Relaxed structures from a DFT study of Si at the Σ11 (113)[1-10] symmetric tilt grain boundary in fcc Al

They can include metastable forms and reference structures, such as a clean host or a free molecule. Learned potentials proposed many of the starting structures, and made any amorphous part.

A slab (154 Al and 1 Si atoms), relaxed in r2SCAN with the first 21 atoms held:
155
Lattice="9.8863 4.6841 0 0 9.3683 0 0 0 38.39" pbc="T T F"
Al 2.116 4.889 18.475
Al 4.94 4.889 18.475
Al 7.765 4.889 18.475
Al 0.703 9.573 18.475
Al 3.528 9.573 18.475
Al 6.353 9.573 18.475
Al 9.177 9.573 18.475
Al 2.116 2.359 19.804
Al 4.94 2.359 19.804
Al 0.704 7.043 19.804
Al 3.528 7.043 19.804
Al 6.353 7.043 19.804
Al 9.177 7.043 19.804
Al 7.765 11.727 19.804
Al 2.116 4.893 21.148
Al 4.94 4.893 21.148
Al 7.765 4.893 21.148
Al 0.703 9.577 21.148
Al 3.528 9.577 21.148
Al 6.353 9.577 21.148
Al 9.177 9.577 21.148
Si 0.717 9.642 5.594
Al 0.716 7.065 6.346
Al 2.164 2.244 6.474
Al 9.151 6.924 6.484
Al 3.545 6.952 6.474
Al 6.36 6.955 6.482
Al 4.952 11.641 6.48
Al 7.768 11.636 6.479
Al 0.715 4.413 7.473
Al 3.542 4.424 7.547
Al 7.772 9.108 7.545
Al 6.353 4.411 7.56
Al 4.963 9.094 7.56
Al 9.142 4.408 7.651
Al 2.174 9.096 7.651
Al 2.108 6.559 8.836
Al 9.203 11.241 8.836
Al 0.712 1.896 8.889
Al 3.532 1.87 8.874
Al 4.956 6.554 8.869
Al 7.781 6.552 8.875
Al 6.358 11.237 8.868
Al 2.131 4.03 10.012
Al 4.949 4.031 10.027
Al 0.719 8.724 10.029
Al 6.378 8.715 10.025
Al 9.193 8.715 10.01
Al 7.758 4.016 10.062
Al 3.565 8.699 10.059
Al 2.128 1.479 11.284
Al 0.712 6.163 11.254
Al 3.528 6.154 11.266
Al 6.354 6.16 11.279
Al 9.185 6.165 11.283
Al 4.958 10.845 11.276
Al 7.785 10.841 11.267
Al 0.711 3.616 12.464
Al 3.535 3.615 12.462
Al 6.36 3.608 12.473
Al 2.12 8.29 12.477
Al 4.95 8.293 12.472
Al 7.775 8.296 12.462
Al 9.187 12.971 12.477
Al 0.708 1.052 13.683
Al 2.119 5.729 13.679
Al 4.944 5.731 13.684
Al 7.77 5.731 13.684
Al 3.533 10.415 13.684
Al 6.359 10.414 13.685
Al 9.184 10.414 13.68
Al 2.119 3.176 14.895
Al 4.94 3.173 14.895
Al 0.702 7.855 14.902
Al 3.529 7.858 14.892
Al 6.356 7.858 14.898
Al 9.177 7.859 14.895
Al 7.766 12.542 14.895
Al 0.701 5.309 16.091
Al 3.525 5.311 16.089
Al 6.351 5.308 16.091
Al 9.176 5.308 16.089
Al 2.115 9.993 16.088
Al 4.941 9.993 16.091
Al 7.766 9.996 16.091
Al 0.703 2.753 17.327
Al 3.528 2.755 17.332
Al 2.117 7.439 17.334
Al 4.94 7.439 17.332
Al 7.764 7.435 17.329
Al 6.351 12.121 17.333
Al 9.176 12.122 17.331
Al 0.705 2.755 22.276
Al 3.528 2.755 22.277
Al 2.118 7.44 22.276
Al 4.943 7.44 22.275
Al 7.767 7.439 22.277
Al 6.354 12.124 22.276
Al 9.179 12.123 22.277
Al 0.707 5.317 23.538
Al 3.531 5.317 23.538
Al 6.356 5.318 23.537
Al 9.18 5.318 23.538
Al 2.119 10.002 23.538
Al 4.944 10.002 23.537
Al 7.768 10.003 23.538
Al 2.126 3.187 24.705
Al 4.95 3.189 24.704
Al 0.714 7.873 24.704
Al 3.538 7.872 24.702
Al 6.363 7.871 24.703
Al 9.188 7.872 24.703
Al 7.775 12.557 24.704
Al 0.72 1.071 25.956
Al 2.132 5.755 25.955
Al 4.957 5.755 25.956
Al 7.783 5.755 25.955
Al 3.545 10.439 25.955
Al 6.37 10.439 25.954
Al 9.194 10.44 25.955
Al 0.724 3.619 27.129
Al 3.548 3.619 27.128
Al 6.372 3.619 27.127
Al 2.137 8.303 27.128
Al 4.96 8.302 27.127
Al 7.785 8.303 27.128
Al 9.198 12.987 27.127
Al 2.143 1.488 28.392
Al 0.731 6.173 28.392
Al 3.556 6.173 28.391
Al 6.381 6.172 28.39
Al 9.205 6.172 28.391
Al 4.968 10.856 28.391
Al 7.794 10.856 28.39
Al 2.14 4.021 29.529
Al 4.964 4.02 29.529
Al 7.79 4.02 29.529
Al 0.729 8.704 29.531
Al 3.553 8.704 29.53
Al 6.378 8.705 29.53
Al 9.202 8.705 29.53
Al 0.731 1.878 30.858
Al 3.556 1.878 30.857
Al 2.141 6.563 30.858
Al 4.966 6.562 30.854
Al 7.793 6.562 30.855
Al 6.38 11.245 30.855
Al 9.203 11.246 30.858
Al 0.73 4.419 31.928
Al 3.555 4.418 31.927
Al 6.383 4.419 31.926
Al 9.205 4.419 31.93
Al 2.147 9.103 31.93
Al 4.968 9.103 31.931
Al 7.792 9.102 31.929

A slab (153 Al and 1 Si atoms), relaxed in r2SCAN with the first 21 atoms held:
154
Lattice="9.8863 4.6841 0 0 9.3683 0 0 0 38.39" pbc="T T F"
Al 2.116 4.889 18.475
Al 4.94 4.889 18.475
Al 7.765 4.889 18.475
Al 0.703 9.573 18.475
Al 3.528 9.573 18.475
Al 6.353 9.573 18.475
Al 9.177 9.573 18.475
Al 2.116 2.359 19.804
Al 4.94 2.359 19.804
Al 0.704 7.043 19.804
Al 3.528 7.043 19.804
Al 6.353 7.043 19.804
Al 9.177 7.043 19.804
Al 7.765 11.727 19.804
Al 2.116 4.893 21.148
Al 4.94 4.893 21.148
Al 7.765 4.893 21.148
Al 0.703 9.577 21.148
Al 3.528 9.577 21.148
Al 6.353 9.577 21.148
Al 9.177 9.577 21.148
Al 2.119 2.276 6.488
Al 0.708 6.96 6.488
Al 3.532 6.96 6.487
Al 6.356 6.96 6.487
Al 9.181 6.96 6.488
Al 4.944 11.643 6.487
Al 7.769 11.644 6.488
Al 0.709 4.417 7.56
Al 3.534 4.417 7.559
Al 6.358 4.418 7.559
Al 9.183 4.417 7.56
Al 2.122 9.102 7.559
Al 4.946 9.102 7.559
Al 7.771 9.102 7.56
Al 0.708 1.876 8.881
Al 3.532 1.876 8.881
Al 2.12 6.56 8.88
Al 4.945 6.56 8.88
Al 7.769 6.56 8.881
Al 6.357 11.244 8.88
Al 9.182 11.244 8.881
Al 2.128 4.03 10.024
Al 4.953 4.03 10.024
Al 7.778 4.029 10.024
Al 0.716 8.714 10.024
Al 3.541 8.714 10.024
Al 6.365 8.714 10.024
Al 9.19 8.714 10.024
Al 2.122 1.476 11.277
Al 0.711 6.16 11.277
Al 3.535 6.16 11.277
Al 6.359 6.16 11.277
Al 9.184 6.161 11.277
Al 4.948 10.845 11.277
Al 7.773 10.845 11.277
Al 0.71 3.613 12.465
Al 3.534 3.613 12.465
Al 6.358 3.613 12.464
Al 2.122 8.297 12.464
Al 4.946 8.297 12.464
Al 7.771 8.297 12.465
Al 9.183 12.981 12.465
Al 0.705 1.049 13.687
Al 2.118 5.733 13.687
Al 4.943 5.733 13.687
Al 7.767 5.733 13.687
Al 3.53 10.417 13.687
Al 6.355 10.418 13.688
Al 9.18 10.418 13.688
Al 2.114 3.174 14.893
Al 4.939 3.173 14.893
Al 0.702 7.857 14.893
Al 3.526 7.857 14.893
Al 6.351 7.857 14.893
Al 9.175 7.857 14.894
Al 7.763 12.542 14.893
Al 0.701 5.309 16.09
Al 3.525 5.309 16.09
Al 6.35 5.309 16.09
Al 9.174 5.309 16.09
Al 2.113 9.993 16.09
Al 4.937 9.993 16.091
Al 7.762 9.993 16.091
Al 0.702 2.753 17.331
Al 3.526 2.753 17.33
Al 2.113 7.437 17.33
Al 4.938 7.437 17.331
Al 7.763 7.437 17.331
Al 6.35 12.122 17.331
Al 9.175 12.121 17.331
Al 0.705 2.756 22.276
Al 3.528 2.754 22.276
Al 2.115 7.44 22.274
Al 4.941 7.439 22.276
Al 7.766 7.441 22.275
Al 6.353 12.123 22.275
Al 9.177 12.124 22.273
Al 0.705 5.318 23.536
Al 3.532 5.32 23.536
Al 6.357 5.318 23.536
Al 9.18 5.319 23.538
Al 2.118 10.001 23.538
Al 4.943 10.002 23.537
Al 7.767 10.004 23.537
Al 2.127 3.188 24.704
Al 4.949 3.188 24.702
Al 0.712 7.873 24.704
Al 3.536 7.873 24.704
Al 6.363 7.872 24.705
Al 9.187 7.874 24.701
Al 7.773 12.557 24.702
Al 0.723 1.073 25.953
Al 2.13 5.755 25.952
Al 4.96 5.756 25.954
Al 7.786 5.759 25.955
Al 3.544 10.442 25.959
Al 6.366 10.44 25.953
Al 9.19 10.443 25.951
Al 0.717 3.619 27.116
Al 3.548 3.624 27.129
Al 6.377 3.62 27.119
Al 2.133 8.309 27.128
Al 4.96 8.308 27.128
Al 7.783 8.306 27.123
Al 9.198 12.99 27.124
Al 2.151 1.496 28.4
Al 0.731 6.174 28.392
Al 3.555 6.185 28.373
Al 6.383 6.173 28.391
Al 9.207 6.176 28.389
Al 4.962 10.866 28.401
Al 7.794 10.862 28.39
Al 2.139 4.029 29.517
Al 4.97 4.03 29.515
Al 7.791 4.021 29.525
Al 0.73 8.708 29.525
Al 3.554 8.701 29.539
Al 6.377 8.708 29.527
Al 9.204 8.706 29.525
Al 0.728 1.883 30.859
Al 3.556 1.903 30.891
Al 2.148 6.556 30.857
Al 4.964 6.554 30.858
Al 7.781 6.557 30.858
Al 9.217 11.241 30.855
Al 6.386 11.251 30.858
Si 3.555 4.449 31.736
Al 0.751 4.41 31.914
Al 6.366 4.409 31.914
Al 9.202 4.418 31.917
Al 2.142 9.102 31.925
Al 4.971 9.104 31.926
Al 7.799 9.102 31.921

A slab (153 Al and 1 Si atoms), relaxed in r2SCAN with the first 21 atoms held:
154
Lattice="9.8863 4.6841 0 0 9.3683 0 0 0 38.39" pbc="T T F"
Al 2.116 4.889 18.475
Al 4.94 4.889 18.475
Al 7.765 4.889 18.475
Al 0.703 9.573 18.475
Al 3.528 9.573 18.475
Al 6.353 9.573 18.475
Al 9.177 9.573 18.475
Al 2.116 2.359 19.804
Al 4.94 2.359 19.804
Al 0.704 7.043 19.804
Al 3.528 7.043 19.804
Al 6.353 7.043 19.804
Al 9.177 7.043 19.804
Al 7.765 11.727 19.804
Al 2.116 4.893 21.148
Al 4.94 4.893 21.148
Al 7.765 4.893 21.148
Al 0.703 9.577 21.148
Al 3.528 9.577 21.148
Al 6.353 9.577 21.148
Al 9.177 9.577 21.148
Al 2.151 2.302 6.499
Al 3.534 6.82 6.53
Al 0.714 6.958 6.496
Al 6.35 6.958 6.491
Al 9.199 6.98 6.49
Al 4.917 11.668 6.494
Al 7.752 11.665 6.488
Al 9.19 4.425 7.547
Al 7.766 9.113 7.55
Al 0.736 4.432 7.567
Al 6.333 4.432 7.566
Al 2.134 9.088 7.56
Al 4.936 9.087 7.559
Si 3.536 4.359 7.655
Al 0.716 1.875 8.876
Al 3.533 1.872 8.886
Al 2.118 6.564 8.906
Al 4.948 6.562 8.902
Al 7.777 6.57 8.881
Al 6.35 11.243 8.877
Al 9.175 11.252 8.878
Al 2.127 4.034 10.027
Al 4.953 4.029 10.028
Al 7.78 4.039 10.019
Al 0.715 8.718 10.026
Al 3.542 8.714 10.039
Al 6.367 8.719 10.024
Al 9.188 8.724 10.02
Al 2.121 1.479 11.283
Al 0.704 6.166 11.279
Al 3.534 6.157 11.286
Al 6.364 6.164 11.282
Al 9.188 6.168 11.276
Al 4.946 10.847 11.28
Al 7.766 10.851 11.274
Al 0.709 3.617 12.464
Al 3.533 3.609 12.464
Al 6.359 3.616 12.464
Al 2.12 8.296 12.468
Al 4.949 8.296 12.466
Al 7.773 8.3 12.464
Al 9.182 12.985 12.463
Al 0.705 1.05 13.686
Al 2.116 5.733 13.685
Al 4.941 5.732 13.683
Al 7.768 5.735 13.689
Al 3.531 10.417 13.689
Al 6.355 10.417 13.685
Al 9.177 10.419 13.688
Al 2.114 3.173 14.896
Al 4.938 3.173 14.893
Al 0.7 7.859 14.893
Al 3.526 7.857 14.893
Al 6.353 7.859 14.894
Al 9.177 7.859 14.895
Al 7.762 12.543 14.895
Al 0.7 5.31 16.091
Al 3.525 5.309 16.089
Al 6.349 5.31 16.091
Al 9.174 5.309 16.091
Al 2.112 9.994 16.091
Al 4.936 9.993 16.091
Al 7.761 9.994 16.091
Al 0.701 2.753 17.329
Al 3.526 2.754 17.329
Al 2.113 7.436 17.329
Al 4.938 7.437 17.327
Al 7.763 7.437 17.332
Al 6.351 12.122 17.331
Al 9.175 12.122 17.33
Al 0.705 2.756 22.276
Al 3.529 2.756 22.276
Al 2.117 7.44 22.275
Al 4.941 7.439 22.276
Al 7.766 7.44 22.276
Al 6.354 12.124 22.276
Al 9.178 12.123 22.276
Al 0.706 5.319 23.538
Al 3.53 5.318 23.537
Al 6.355 5.319 23.537
Al 9.18 5.319 23.537
Al 2.119 10.003 23.536
Al 4.944 10.003 23.537
Al 7.768 10.003 23.537
Al 2.126 3.189 24.703
Al 4.951 3.189 24.704
Al 0.714 7.873 24.704
Al 3.538 7.873 24.703
Al 6.363 7.873 24.703
Al 9.188 7.873 24.703
Al 7.776 12.557 24.704
Al 0.72 1.073 25.955
Al 2.132 5.757 25.955
Al 4.957 5.757 25.954
Al 7.782 5.757 25.955
Al 3.545 10.442 25.954
Al 6.37 10.442 25.954
Al 9.194 10.441 25.954
Al 0.723 3.622 27.128
Al 3.548 3.622 27.127
Al 6.373 3.622 27.127
Al 2.135 8.306 27.127
Al 4.96 8.306 27.127
Al 7.785 8.306 27.127
Al 9.197 12.989 27.127
Al 2.143 1.492 28.391
Al 0.731 6.176 28.39
Al 3.556 6.176 28.39
Al 6.38 6.176 28.39
Al 9.206 6.176 28.39
Al 4.969 10.86 28.39
Al 7.793 10.86 28.391
Al 2.141 4.024 29.529
Al 4.966 4.025 29.529
Al 7.79 4.024 29.529
Al 0.728 8.709 29.528
Al 3.553 8.709 29.529
Al 6.377 8.709 29.529
Al 9.203 8.709 29.529
Al 0.731 1.882 30.856
Al 3.555 1.882 30.855
Al 2.143 6.567 30.855
Al 4.967 6.567 30.855
Al 7.792 6.566 30.855
Al 9.204 11.25 30.855
Al 6.38 11.251 30.855
Al 0.733 4.424 31.928
Al 3.556 4.424 31.927
Al 6.381 4.424 31.928
Al 9.206 4.423 31.927
Al 2.144 9.107 31.927
Al 4.968 9.108 31.927
Al 7.793 9.108 31.926
